Relaxed structures from a DFT study of interstitial F at the C core of the basal 90° Shockley partial in SiC (P63mc)

They can include metastable forms and reference structures, such as a clean host or a free molecule. Learned potentials proposed many of the starting structures, and made any amorphous part.

The defect in the dipole's cell (C448FSi448, charge +2, net moment 1 μB), relaxed in r2SCAN:
897
Lattice="19.5304 -20.1947 -1.4829 17.7455 20.1947 1.5496 0 0 12.3107" pbc="T T T"
Si 6.938 -4.874 -0.053
C 7.019 -3.001 -0.123
Si 5.345 -2.26 -0.107
C 19.096 -17.968 -0.027
Si 20.893 -17.34 -0.025
C 15.686 -15.424 -0.01
C 20.979 -15.448 -0.001
Si 17.46 -14.799 -0.003
Si 22.77 -14.819 0.008
C 17.498 -12.908 0.017
C 22.812 -12.917 0.031
Si 15.736 -12.276 0.016
Si 21.039 -12.283 0.027
C 10.43 -10.418 0.02
C 15.737 -10.398 0.032
C 21.052 -10.389 0.043
Si 13.965 -9.783 0.03
Si 19.272 -9.759 0.042
C 8.651 -7.954 -0.002
C 13.945 -7.905 0.046
Si 10.427 -7.37 0.027
C 10.427 -5.52 0.045
C 31.811 -5.317 0.029
Si 28.179 -4.585 0.037
C 33.731 -2.811 -0.004
C 28.169 -2.608 0.002
Si 31.962 -2.155 -0.019
Si 26.387 -12.309 0.052
C 26.399 -10.394 0.057
Si 24.618 -9.745 0.054
C 19.252 -7.863 0.059
C 24.616 -7.829 0.067
C 29.973 -7.826 0.054
Si 15.701 -7.263 0.056
Si 21.024 -7.23 0.066
Si 26.399 -7.18 0.068
C 15.651 -5.379 0.078
C 20.971 -5.338 0.086
C 26.384 -5.257 0.081
Si 12.166 -4.85 0.068
Si 17.399 -4.73 0.085
Si 22.74 -4.694 0.094
C 12.142 -2.971 0.106
C 17.286 -2.837 0.108
C 22.626 -2.798 0.122
Si 10.399 -2.497 0.116
Si 15.494 -2.224 0.114
Si 20.798 -2.188 0.115
Si 26.233 -2.087 0.131
C 15.263 -0.339 0.141
C 20.585 -0.304 0.133
Si 18.775 0.323 0.123
Si 13.441 0.274 0.175
Si 24.049 0.376 0.189
C 10.007 -0.648 0.312
C 25.863 -0.222 0.3
C 8.572 -0.791 0.555
C 29.599 -0.198 1.305
C 4.447 -2.861 1.449
Si 7.944 -2.465 1.378
C 2.933 -0.313 1.421
Si 4.753 0.31 1.378
Si 31.408 0.393 1.432
C 4.927 2.191 1.448
Si 18.24 -17.33 1.514
C 23.65 -15.463 1.546
C 18.324 -15.44 1.533
Si 14.832 -14.775 1.531
Si 20.106 -14.808 1.541
Si 7.77 -7.355 1.531
C 7.788 -5.494 1.508
C 30.994 -2.759 1.532
Si 2.713 -2.21 1.453
Si 34.665 -2.187 1.528
Si 29.203 -2.064 1.503
C 34.869 -0.291 1.494
Si 36.676 0.336 1.506
C 31.581 2.276 1.502
Si 6.754 2.786 1.468
Si 33.358 2.886 1.517
Si 28.166 3.025 1.528
C 6.814 4.685 1.506
C 28.178 4.868 1.541
Si 29.948 5.453 1.54
Si 10.43 10.437 1.546
C 15.8 12.31 1.531
C 21.1 12.284 1.532
Si 17.584 12.931 1.527
Si 22.871 12.883 1.531
Si 12.242 12.972 1.53
C 17.645 14.826 1.507
C 22.91 14.763 1.507
Si 14.098 15.483 1.505
Si 19.435 15.453 1.501
C 19.555 17.352 1.473
Si 17.808 17.996 1.474
C 14.856 -12.895 1.551
C 20.149 -12.911 1.562
C 25.484 -12.934 1.585
Si 13.092 -12.273 1.551
Si 18.382 -12.281 1.56
Si 23.708 -12.287 1.575
C 13.089 -10.408 1.566
C 18.389 -10.394 1.577
C 23.724 -10.385 1.589
Si 11.315 -9.811 1.562
Si 16.615 -9.766 1.575
Si 21.941 -9.751 1.587
Si 27.291 -9.746 1.599
C 11.306 -7.95 1.571
C 16.591 -7.877 1.593
C 21.929 -7.848 1.602
C 27.296 -7.818 1.604
Si 13.06 -7.309 1.588
Si 18.355 -7.243 1.6
Si 23.707 -7.209 1.608
Si 29.08 -7.175 1.591
C 13.029 -5.436 1.614
C 18.299 -5.355 1.621
C 23.667 -5.309 1.627
C 29.092 -5.238 1.578
Si 9.563 -4.946 1.59
Si 14.762 -4.76 1.622
Si 20.057 -4.714 1.628
Si 30.923 -4.664 1.565
Si 25.446 -4.65 1.631
C 9.605 -3.119 1.639
Si 18.132 -2.203 1.649
C 10.482 2.062 1.649
C 15.938 2.199 1.644
C 21.252 2.23 1.642
C 26.433 2.389 1.637
Si 12.295 2.763 1.643
Si 17.702 2.837 1.635
Si 22.986 2.881 1.642
C 12.229 4.665 1.604
C 17.614 4.725 1.609
C 22.922 4.762 1.608
Si 8.624 5.29 1.565
Si 14.017 5.328 1.602
Si 19.378 5.366 1.605
Si 24.662 5.433 1.594
C 8.634 7.22 1.559
C 13.989 7.236 1.578
C 19.339 7.258 1.581
C 24.643 7.301 1.575
C 29.954 7.319 1.559
Si 12.203 7.863 1.571
Si 17.557 7.88 1.577
Si 22.868 7.895 1.577
Si 28.18 7.921 1.561
C 12.206 9.777 1.552
C 17.55 9.771 1.557
C 22.857 9.767 1.56
Si 15.776 10.407 1.551
Si 21.088 10.397 1.554
Si 26.398 10.377 1.561
C 14.664 -2.865 1.653
C 19.94 -2.82 1.651
C 25.357 -2.746 1.667
Si 12.885 -2.278 1.667
Si 23.492 -2.161 1.666
C 12.573 -0.392 1.736
C 17.926 -0.317 1.663
C 23.232 -0.28 1.715
Si 16.111 0.307 1.673
Si 21.423 0.341 1.676
F 8.169 0.357 1.783
Si 10.716 0.161 1.864
Si 26.614 0.549 1.875
Si 28.841 0.555 2.816
C 5.541 -0.33 2.947
Si 6.943 -4.844 3.029
C 7.032 -2.94 2.96
Si 5.332 -2.246 2.984
C 32.223 -0.265 2.983
Si 2.06 0.327 2.969
Si 34.03 0.352 3.028
C 2.23 2.217 2.995
C 29.007 2.394 3.045
Si 4.038 2.84 3
Si 30.767 2.949 3.048
C 14.975 14.842 3.047
C 20.293 14.813 3.044
Si 22.074 15.426 3.038
Si 16.777 15.465 3.042
C 16.892 17.365 3.017
C 19.094 -17.969 3.051
Si 20.89 -17.339 3.056
C 15.686 -15.425 3.067
C 20.978 -15.448 3.078
Si 17.461 -14.799 3.075
Si 22.768 -14.816 3.089
C 17.498 -12.908 3.095
C 22.812 -12.914 3.11
Si 15.737 -12.276 3.094
Si 21.038 -12.281 3.105
Si 26.385 -12.305 3.134
C 10.429 -10.417 3.098
C 15.737 -10.398 3.11
C 21.051 -10.388 3.121
C 26.398 -10.391 3.135
Si 13.965 -9.783 3.109
Si 19.272 -9.759 3.12
Si 24.617 -9.744 3.132
C 8.65 -7.952 3.077
C 13.946 -7.906 3.125
C 19.252 -7.863 3.137
C 24.616 -7.828 3.144
C 29.973 -7.826 3.131
Si 10.426 -7.367 3.111
Si 15.701 -7.262 3.134
Si 21.023 -7.229 3.144
Si 26.399 -7.179 3.146
C 10.419 -5.518 3.134
C 31.812 -5.317 3.106
Si 28.179 -4.584 3.115
C 33.731 -2.811 3.073
C 28.169 -2.607 3.08
Si 31.963 -2.155 3.058
Si 7.233 0.401 3.136
C 7.591 2.23 3.1
C 34.199 2.24 3.053
C 9.518 4.629 3.126
C 14.932 4.707 3.146
C 20.276 4.738 3.148
C 25.546 4.832 3.134
C 30.81 4.817 3.074
Si 11.316 5.297 3.135
Si 5.92 5.351 3.051
Si 16.708 5.353 3.142
Si 22.029 5.384 3.143
Si 27.3 5.469 3.091
C 11.308 7.219 3.112
C 16.67 7.251 3.119
C 21.996 7.269 3.119
C 27.295 7.326 3.098
Si 9.529 7.869 3.098
Si 14.883 7.871 3.114
Si 20.218 7.885 3.117
Si 25.519 7.913 3.11
C 9.536 9.79 3.086
C 14.881 9.771 3.093
C 20.208 9.769 3.097
C 25.511 9.773 3.102
Si 13.105 10.415 3.088
Si 18.438 10.404 3.091
Si 23.738 10.386 3.096
C 13.126 12.328 3.071
C 18.459 12.302 3.07
C 23.741 12.261 3.075
Si 14.92 12.943 3.066
Si 20.235 12.92 3.067
C 15.651 -5.378 3.157
C 20.971 -5.337 3.163
C 26.384 -5.257 3.159
Si 12.147 -4.829 3.153
Si 17.398 -4.729 3.164
Si 22.74 -4.694 3.171
C 12.089 -2.939 3.197
C 17.284 -2.836 3.186
C 22.627 -2.798 3.2
Si 10.325 -2.422 3.222
Si 15.49 -2.222 3.194
Si 20.798 -2.188 3.193
Si 26.232 -2.086 3.208
C 15.253 -0.337 3.216
C 20.585 -0.303 3.211
Si 18.774 0.324 3.2
C 13.237 2.164 3.191
C 18.607 2.215 3.178
C 23.869 2.262 3.187
Si 9.523 2.702 3.166
Si 15.017 2.816 3.177
Si 20.357 2.853 3.176
Si 25.569 2.975 3.174
Si 13.424 0.274 3.26
Si 24.049 0.376 3.267
C 25.86 -0.222 3.378
C 9.88 -0.584 3.499
C 8.286 -0.551 4.221
C 29.601 -0.198 4.383
C 4.438 -2.869 4.527
Si 7.889 -2.384 4.519
Si 2.705 -2.213 4.535
C 2.892 -0.313 4.516
Si 4.68 0.319 4.509
Si 31.409 0.393 4.51
C 4.902 2.208 4.549
C 19.555 17.354 4.549
C 17.998 19.893 4.527
Si 18.238 -17.33 4.593
C 23.644 -15.455 4.631
C 18.324 -15.44 4.611
Si 14.832 -14.775 4.609
Si 20.105 -14.807 4.62
C 14.856 -12.895 4.629
C 20.149 -12.91 4.64
Si 13.092 -12.273 4.628
Si 18.381 -12.281 4.638
C 13.089 -10.409 4.643
Si 11.315 -9.811 4.64
C 11.307 -7.95 4.649
Si 7.768 -7.349 4.607
C 7.78 -5.487 4.585
Si 30.923 -4.664 4.642
C 30.994 -2.759 4.61
Si 34.665 -2.187 4.606
Si 29.204 -2.064 4.58
C 34.868 -0.292 4.572
Si 36.674 0.336 4.586
C 31.582 2.276 4.58
Si 6.722 2.865 4.608
Si 33.359 2.885 4.594
Si 28.166 3.025 4.605
C 6.796 4.736 4.615
C 28.178 4.868 4.619
Si 29.948 5.453 4.618
C 8.634 7.228 4.638
C 29.953 7.319 4.636
Si 12.203 7.864 4.649
Si 28.18 7.921 4.639
C 12.206 9.778 4.63
C 17.55 9.772 4.634
C 22.857 9.768 4.637
Si 10.43 10.438 4.624
Si 15.776 10.407 4.628
Si 21.089 10.399 4.631
Si 26.398 10.379 4.639
C 15.8 12.31 4.608
C 21.103 12.289 4.61
Si 17.584 12.932 4.605
Si 22.875 12.891 4.609
Si 12.242 12.972 4.607
C 17.645 14.827 4.584
C 22.916 14.776 4.584
Si 14.098 15.483 4.582
Si 19.435 15.454 4.578
Si 17.807 17.996 4.551
C 25.48 -12.921 4.672
Si 23.705 -12.281 4.656
C 18.389 -10.393 4.654
C 23.722 -10.381 4.667
Si 16.615 -9.766 4.653
Si 21.94 -9.75 4.664
Si 27.291 -9.744 4.677
C 16.592 -7.877 4.67
C 21.928 -7.847 4.68
C 27.296 -7.817 4.682
Si 13.059 -7.304 4.664
Si 18.355 -7.243 4.678
Si 23.707 -7.209 4.686
Si 29.08 -7.174 4.669
C 13.025 -5.429 4.688
C 18.3 -5.355 4.698
C 23.668 -5.309 4.704
C 29.093 -5.238 4.655
Si 9.546 -4.922 4.67
Si 14.759 -4.756 4.699
Si 20.058 -4.714 4.706
Si 25.447 -4.649 4.708
C 9.554 -3.087 4.731
C 14.657 -2.862 4.729
C 19.94 -2.82 4.728
C 25.357 -2.746 4.744
Si 12.875 -2.265 4.746
Si 18.132 -2.202 4.726
Si 23.492 -2.161 4.743
C 17.925 -0.317 4.738
Si 16.108 0.308 4.748
C 10.496 2.081 4.729
C 15.937 2.2 4.719
C 21.252 2.23 4.719
C 26.433 2.389 4.714
Si 12.299 2.768 4.721
Si 17.701 2.838 4.712
Si 22.986 2.881 4.72
C 12.232 4.669 4.681
C 17.614 4.725 4.686
C 22.922 4.762 4.686
Si 8.62 5.303 4.652
Si 14.019 5.33 4.679
Si 19.378 5.366 4.682
Si 24.662 5.433 4.672
C 13.99 7.238 4.656
C 19.339 7.258 4.659
C 24.643 7.301 4.653
Si 17.557 7.88 4.654
Si 22.868 7.896 4.654
C 12.57 -0.382 4.822
C 23.232 -0.28 4.793
Si 21.423 0.341 4.753
Si 10.695 0.179 4.946
Si 26.614 0.548 4.952
Si 7.468 0.23 5.881
Si 28.84 0.554 5.891
C 5.598 -0.35 5.98
C 19.091 -17.968 6.132
Si 20.885 -17.338 6.138
C 15.686 -15.425 6.145
Si 6.934 -4.854 6.113
C 7.006 -2.977 6.059
Si 5.326 -2.252 6.059
Si 31.963 -2.155 6.136
C 32.222 -0.265 6.061
Si 2.043 0.328 6.061
Si 34.029 0.352 6.107
C 7.663 2.127 6.083
C 2.22 2.219 6.08
C 34.198 2.239 6.132
C 29.007 2.394 6.122
Si 4.025 2.847 6.089
Si 30.767 2.948 6.125
Si 5.911 5.371 6.145
C 13.126 12.329 6.149
C 18.458 12.301 6.147
Si 14.92 12.943 6.144
Si 20.234 12.919 6.145
C 14.975 14.842 6.124
C 20.29 14.811 6.121
Si 22.07 15.424 6.117
Si 16.777 15.465 6.119
C 16.892 17.365 6.095
C 20.975 -15.447 6.158
Si 17.46 -14.799 6.153
Si 22.764 -14.815 6.17
C 17.498 -12.908 6.172
C 22.809 -12.913 6.19
Si 15.736 -12.276 6.171
Si 21.037 -12.281 6.184
Si 26.386 -12.302 6.214
C 10.429 -10.418 6.175
C 15.737 -10.398 6.187
C 21.051 -10.387 6.199
C 26.399 -10.389 6.215
Si 13.965 -9.782 6.185
Si 19.272 -9.758 6.197
Si 24.618 -9.743 6.21
C 8.65 -7.951 6.151
C 13.946 -7.904 6.2
C 19.252 -7.863 6.214
C 24.616 -7.828 6.222
C 29.973 -7.825 6.209
Si 10.424 -7.362 6.184
Si 15.701 -7.262 6.211
Si 21.024 -7.229 6.221
Si 26.399 -7.179 6.224
C 10.417 -5.511 6.205
C 15.651 -5.378 6.232
C 20.972 -5.338 6.241
C 26.384 -5.257 6.236
C 31.812 -5.317 6.184
Si 12.146 -4.825 6.229
Si 17.398 -4.729 6.24
Si 22.74 -4.694 6.249
Si 28.179 -4.584 6.192
C 33.731 -2.811 6.151
C 28.169 -2.607 6.157
Si 9.538 2.7 6.227
C 9.522 4.63 6.203
C 14.934 4.708 6.223
C 20.276 4.738 6.225
C 25.546 4.832 6.212
C 30.81 4.816 6.152
Si 11.319 5.299 6.212
Si 16.709 5.354 6.22
Si 22.029 5.384 6.22
Si 27.3 5.469 6.168
C 11.308 7.22 6.19
C 16.67 7.252 6.197
C 21.996 7.269 6.197
C 27.294 7.326 6.176
Si 9.53 7.87 6.178
Si 14.884 7.872 6.191
Si 20.219 7.885 6.194
Si 25.519 7.914 6.187
C 9.536 9.791 6.165
C 14.882 9.772 6.171
C 20.208 9.769 6.173
C 25.511 9.773 6.179
Si 13.105 10.416 6.166
Si 18.438 10.404 6.169
Si 23.738 10.387 6.173
C 23.741 12.263 6.153
C 12.089 -2.939 6.273
C 17.284 -2.836 6.262
C 22.627 -2.798 6.277
Si 10.328 -2.413 6.297
Si 15.49 -2.221 6.268
Si 20.799 -2.188 6.27
Si 26.232 -2.087 6.286
C 15.258 -0.336 6.294
C 20.586 -0.303 6.287
Si 13.43 0.276 6.334
Si 18.775 0.324 6.275
Si 24.048 0.376 6.344
C 13.244 2.168 6.268
C 18.608 2.215 6.254
C 23.869 2.262 6.265
Si 15.02 2.818 6.254
Si 20.358 2.853 6.253
Si 25.569 2.975 6.251
C 25.86 -0.222 6.455
C 9.9 -0.577 6.588
C 8.32 -0.565 7.247
C 29.599 -0.198 7.46
Si 4.739 0.303 7.547
C 4.432 -2.874 7.605
Si 7.894 -2.399 7.583
Si 2.706 -2.213 7.612
C 2.918 -0.315 7.582
Si 31.408 0.393 7.587
C 4.923 2.193 7.609
Si 6.761 2.788 7.624
C 19.55 17.351 7.629
Si 17.803 17.995 7.631
C 17.987 19.893 7.612
Si 18.237 -17.329 7.671
C 23.649 -15.465 7.703
C 18.322 -15.44 7.69
Si 14.832 -14.775 7.687
Si 20.103 -14.807 7.698
C 14.856 -12.895 7.706
C 20.148 -12.91 7.718
C 25.484 -12.938 7.744
Si 13.092 -12.273 7.706
Si 18.381 -12.28 7.716
Si 23.708 -12.288 7.733
C 13.089 -10.409 7.72
C 18.389 -10.393 7.732
C 23.724 -10.385 7.745
Si 11.315 -9.811 7.716
Si 16.615 -9.766 7.73
Si 21.941 -9.752 7.742
C 11.306 -7.95 7.722
C 16.592 -7.877 7.747
Si 7.769 -7.356 7.684
Si 13.06 -7.305 7.739
Si 29.08 -7.174 7.747
C 7.783 -5.499 7.662
C 29.093 -5.238 7.733
Si 9.547 -4.926 7.743
Si 30.923 -4.664 7.72
C 30.994 -2.759 7.687
Si 34.664 -2.187 7.685
Si 29.203 -2.064 7.658
C 34.865 -0.292 7.653
Si 36.67 0.336 7.668
C 31.581 2.276 7.658
Si 33.358 2.885 7.672
Si 28.166 3.025 7.682
C 6.81 4.691 7.669
C 28.178 4.868 7.696
Si 8.622 5.295 7.725
Si 24.662 5.433 7.749
Si 29.948 5.453 7.695
C 8.632 7.224 7.716
C 13.991 7.239 7.733
C 19.339 7.259 7.736
C 24.643 7.301 7.73
C 29.953 7.319 7.714
Si 12.204 7.865 7.726
Si 17.558 7.88 7.732
Si 22.868 7.896 7.732
Si 28.18 7.921 7.716
C 12.206 9.778 7.708
C 17.55 9.772 7.711
C 22.856 9.768 7.714
Si 10.43 10.438 7.702
Si 15.776 10.407 7.706
Si 21.088 10.397 7.709
Si 26.398 10.379 7.715
C 15.8 12.31 7.686
C 21.1 12.285 7.687
Si 17.584 12.931 7.683
Si 22.871 12.886 7.687
Si 12.242 12.973 7.685
C 17.643 14.826 7.662
C 22.908 14.766 7.663
Si 14.098 15.483 7.66
Si 19.433 15.451 7.657
Si 27.292 -9.744 7.755
C 21.929 -7.848 7.758
C 27.297 -7.817 7.76
Si 18.355 -7.243 7.755
Si 23.707 -7.209 7.764
C 13.027 -5.431 7.762
C 18.301 -5.356 7.775
C 23.667 -5.309 7.782
Si 14.761 -4.757 7.774
Si 20.058 -4.714 7.783
Si 25.447 -4.649 7.786
C 9.561 -3.094 7.804
C 14.662 -2.863 7.804
C 19.942 -2.82 7.805
C 25.357 -2.746 7.822
Si 12.882 -2.266 7.818
Si 18.135 -2.203 7.802
Si 23.492 -2.161 7.821
C 17.93 -0.317 7.814
Si 16.117 0.309 7.822
Si 21.422 0.341 7.831
C 10.51 2.082 7.801
C 15.941 2.201 7.796
C 21.251 2.23 7.797
C 26.433 2.388 7.792
Si 12.307 2.77 7.796
Si 17.703 2.838 7.789
Si 22.986 2.881 7.797
C 12.236 4.671 7.758
C 17.615 4.726 7.763
C 22.922 4.762 7.763
Si 14.021 5.332 7.757
Si 19.379 5.367 7.759
C 12.587 -0.382 7.9
C 23.232 -0.28 7.871
Si 10.72 0.181 8.021
Si 26.612 0.549 8.027
Si 7.487 0.212 8.857
C 5.619 -0.36 9.043
Si 28.841 0.555 8.97
C 7.008 -2.993 9.124
Si 5.332 -2.258 9.128
C 32.22 -0.265 9.14
Si 2.064 0.325 9.13
C 7.679 2.107 9.135
C 19.095 -17.968 9.207
Si 20.891 -17.34 9.211
C 15.685 -15.424 9.223
C 20.977 -15.448 9.233
Si 17.459 -14.799 9.231
Si 22.769 -14.82 9.243
Si 15.736 -12.276 9.249
C 8.651 -7.956 9.229
Si 6.934 -4.867 9.185
C 33.73 -2.811 9.229
C 28.169 -2.608 9.235
Si 31.962 -2.155 9.214
Si 34.027 0.352 9.186
C 2.23 2.216 9.153
C 34.197 2.239 9.21
C 29.007 2.394 9.2
Si 4.042 2.835 9.152
Si 30.767 2.949 9.203
C 30.81 4.816 9.229
Si 5.922 5.344 9.206
Si 27.3 5.468 9.246
C 9.537 9.789 9.242
C 14.882 9.772 9.249
Si 13.105 10.415 9.244
Si 18.437 10.403 9.247
C 13.126 12.329 9.227
C 18.457 12.3 9.225
C 23.74 12.259 9.23
Si 14.92 12.943 9.222
Si 20.233 12.917 9.222
C 14.974 14.841 9.202
C 20.288 14.808 9.2
Si 22.067 15.42 9.194
Si 16.776 15.464 9.198
C 16.891 17.364 9.175
C 17.498 -12.908 9.251
C 22.811 -12.917 9.265
Si 21.038 -12.282 9.261
Si 26.387 -12.309 9.287
C 10.43 -10.419 9.252
C 15.738 -10.398 9.265
C 21.051 -10.388 9.277
C 26.399 -10.394 9.29
Si 13.966 -9.783 9.262
Si 19.272 -9.759 9.275
Si 24.619 -9.745 9.287
C 13.947 -7.907 9.275
C 19.252 -7.863 9.292
C 24.616 -7.829 9.3
C 29.973 -7.826 9.287
Si 10.426 -7.367 9.259
Si 15.702 -7.263 9.287
Si 21.024 -7.23 9.299
Si 26.399 -7.18 9.302
C 10.421 -5.518 9.277
C 15.653 -5.379 9.308
C 20.972 -5.338 9.319
C 26.384 -5.257 9.314
C 31.811 -5.317 9.262
Si 12.15 -4.832 9.303
Si 17.4 -4.73 9.317
Si 22.74 -4.694 9.327
Si 28.179 -4.585 9.27
C 12.101 -2.946 9.346
C 17.29 -2.837 9.338
Si 15.499 -2.222 9.342
Si 20.798 -2.188 9.348
C 13.251 2.168 9.344
C 18.607 2.215 9.333
C 23.869 2.262 9.343
Si 9.548 2.693 9.292
Si 15.025 2.819 9.331
Si 20.357 2.853 9.331
Si 25.569 2.974 9.328
C 9.526 4.625 9.278
C 14.936 4.709 9.301
C 20.276 4.738 9.303
C 25.546 4.832 9.289
Si 11.32 5.297 9.288
Si 16.71 5.354 9.297
Si 22.029 5.384 9.298
C 11.309 7.219 9.267
C 16.671 7.252 9.274
C 21.996 7.268 9.274
C 27.295 7.326 9.253
Si 9.53 7.868 9.254
Si 14.884 7.873 9.269
Si 20.218 7.884 9.272
Si 25.519 7.913 9.264
C 20.207 9.768 9.251
C 25.511 9.773 9.256
Si 23.737 10.385 9.25
C 22.627 -2.798 9.355
Si 10.342 -2.423 9.363
Si 26.233 -2.087 9.364
C 15.274 -0.337 9.368
C 20.586 -0.304 9.366
Si 13.456 0.276 9.403
Si 18.775 0.323 9.354
Si 24.048 0.376 9.422
C 25.862 -0.222 9.533
C 9.912 -0.586 9.649
C 8.344 -0.584 10.226
C 29.596 -0.198 10.538
Si 7.905 -2.42 10.629
Si 4.756 0.295 10.612
Si 18.239 -17.329 10.747
C 7.786 -5.506 10.737
C 4.44 -2.874 10.681
Si 2.712 -2.214 10.688
Si 29.202 -2.065 10.736
C 2.933 -0.317 10.658
C 34.869 -0.292 10.729
Si 36.676 0.336 10.742
Si 31.407 0.394 10.666
C 4.933 2.185 10.68
C 31.58 2.276 10.736
Si 6.77 2.781 10.681
C 6.816 4.682 10.74
C 17.643 14.825 10.74
C 22.907 14.761 10.74
Si 14.098 15.483 10.738
Si 19.433 15.451 10.734
C 19.552 17.351 10.708
Si 17.806 17.995 10.709
C 17.998 19.893 10.687
C 23.652 -15.467 10.777
C 18.324 -15.44 10.767
Si 14.832 -14.775 10.764
Si 20.105 -14.808 10.774
C 14.856 -12.895 10.784
C 20.149 -12.911 10.795
C 25.485 -12.941 10.818
Si 13.092 -12.273 10.784
Si 18.381 -12.281 10.793
Si 23.709 -12.29 10.808
C 13.09 -10.409 10.798
C 18.389 -10.393 10.81
C 23.724 -10.386 10.822
Si 11.316 -9.812 10.793
Si 16.615 -9.766 10.808
Si 21.941 -9.752 10.82
Si 27.291 -9.746 10.832
C 11.307 -7.952 10.8
C 16.591 -7.877 10.825
C 21.929 -7.849 10.835
C 27.296 -7.818 10.837
Si 7.77 -7.362 10.761
Si 13.062 -7.31 10.815
Si 18.355 -7.244 10.833
Si 23.707 -7.21 10.841
Si 29.08 -7.175 10.825
C 13.034 -5.439 10.835
C 29.092 -5.238 10.811
Si 9.552 -4.94 10.814
Si 14.766 -4.761 10.85
Si 30.923 -4.664 10.798
C 30.993 -2.759 10.765
Si 34.665 -2.187 10.762
Si 33.357 2.886 10.75
Si 28.166 3.025 10.76
C 12.237 4.671 10.835
C 17.614 4.726 10.842
C 22.922 4.762 10.841
C 28.178 4.868 10.774
Si 8.626 5.29 10.799
Si 14.022 5.332 10.834
Si 19.378 5.366 10.838
Si 24.662 5.433 10.827
Si 29.948 5.453 10.773
C 8.634 7.219 10.793
C 13.991 7.239 10.811
C 19.339 7.258 10.814
C 24.643 7.301 10.808
C 29.954 7.319 10.792
Si 12.204 7.864 10.804
Si 17.558 7.88 10.81
Si 22.868 7.895 10.809
Si 28.18 7.92 10.793
C 12.206 9.777 10.785
C 17.55 9.771 10.789
C 22.856 9.766 10.792
Si 10.43 10.437 10.78
Si 15.776 10.407 10.784
Si 21.088 10.396 10.787
Si 26.399 10.376 10.793
C 15.799 12.31 10.764
C 21.099 12.283 10.765
Si 17.584 12.931 10.761
Si 22.87 12.883 10.764
Si 12.242 12.972 10.763
C 18.3 -5.356 10.853
C 23.667 -5.309 10.86
Si 20.058 -4.714 10.861
Si 25.446 -4.65 10.864
C 9.576 -3.108 10.871
C 14.675 -2.867 10.877
C 19.941 -2.821 10.884
C 25.357 -2.746 10.9
Si 12.901 -2.275 10.885
Si 18.133 -2.203 10.881
Si 23.492 -2.161 10.899
C 17.928 -0.318 10.895
C 23.232 -0.28 10.948
Si 16.115 0.307 10.903
Si 21.422 0.341 10.909
C 10.52 2.075 10.873
C 15.939 2.2 10.877
C 21.252 2.23 10.875
C 26.433 2.388 10.87
Si 12.312 2.772 10.871
Si 17.702 2.838 10.868
Si 22.986 2.881 10.875
C 12.62 -0.388 10.959
Si 10.787 0.177 11.05
Si 26.612 0.549 11.106
Si 7.489 0.221 11.802
Si 28.841 0.555 12.05
C 5.651 -0.363 12.126
C 32.221 -0.265 12.217
Si 2.067 0.326 12.202
C 7.684 2.096 12.209
C 2.234 2.216 12.227
Si 4.045 2.835 12.223
Si 34.029 0.352 12.262
C 34.198 2.24 12.287
C 29.006 2.394 12.278
Si 30.767 2.949 12.282
C 30.81 4.817 12.307
Si 5.924 5.342 12.279
Si 27.3 5.469 12.324
C 11.309 7.218 12.345
C 27.295 7.326 12.331
Si 9.53 7.866 12.331
Si 14.884 7.872 12.347
Si 20.218 7.884 12.35
Si 25.52 7.913 12.343
C 9.536 9.788 12.319
C 14.882 9.771 12.327
C 20.207 9.768 12.33
C 25.512 9.772 12.334
Si 13.105 10.415 12.321
Si 18.437 10.403 12.324
Si 23.737 10.384 12.328
C 13.126 12.328 12.304
C 18.458 12.3 12.303
C 23.74 12.258 12.308
Si 14.92 12.943 12.3
Si 20.233 12.917 12.3
C 14.975 14.842 12.28
C 20.29 14.809 12.277
Si 22.07 15.419 12.27
Si 16.777 15.465 12.275
C 16.892 17.364 12.252
C 13.241 2.164 12.426
C 18.607 2.215 12.411
C 23.869 2.262 12.421
Si 9.548 2.688 12.364
Si 15.02 2.817 12.412
Si 20.357 2.853 12.409
Si 25.569 2.975 12.407
C 9.526 4.62 12.354
C 14.933 4.707 12.38
C 20.276 4.738 12.381
C 25.546 4.832 12.367
Si 11.319 5.295 12.365
Si 16.709 5.353 12.376
Si 22.029 5.384 12.376
C 16.67 7.251 12.352
C 21.996 7.268 12.352
C 18.002 19.893 13.762
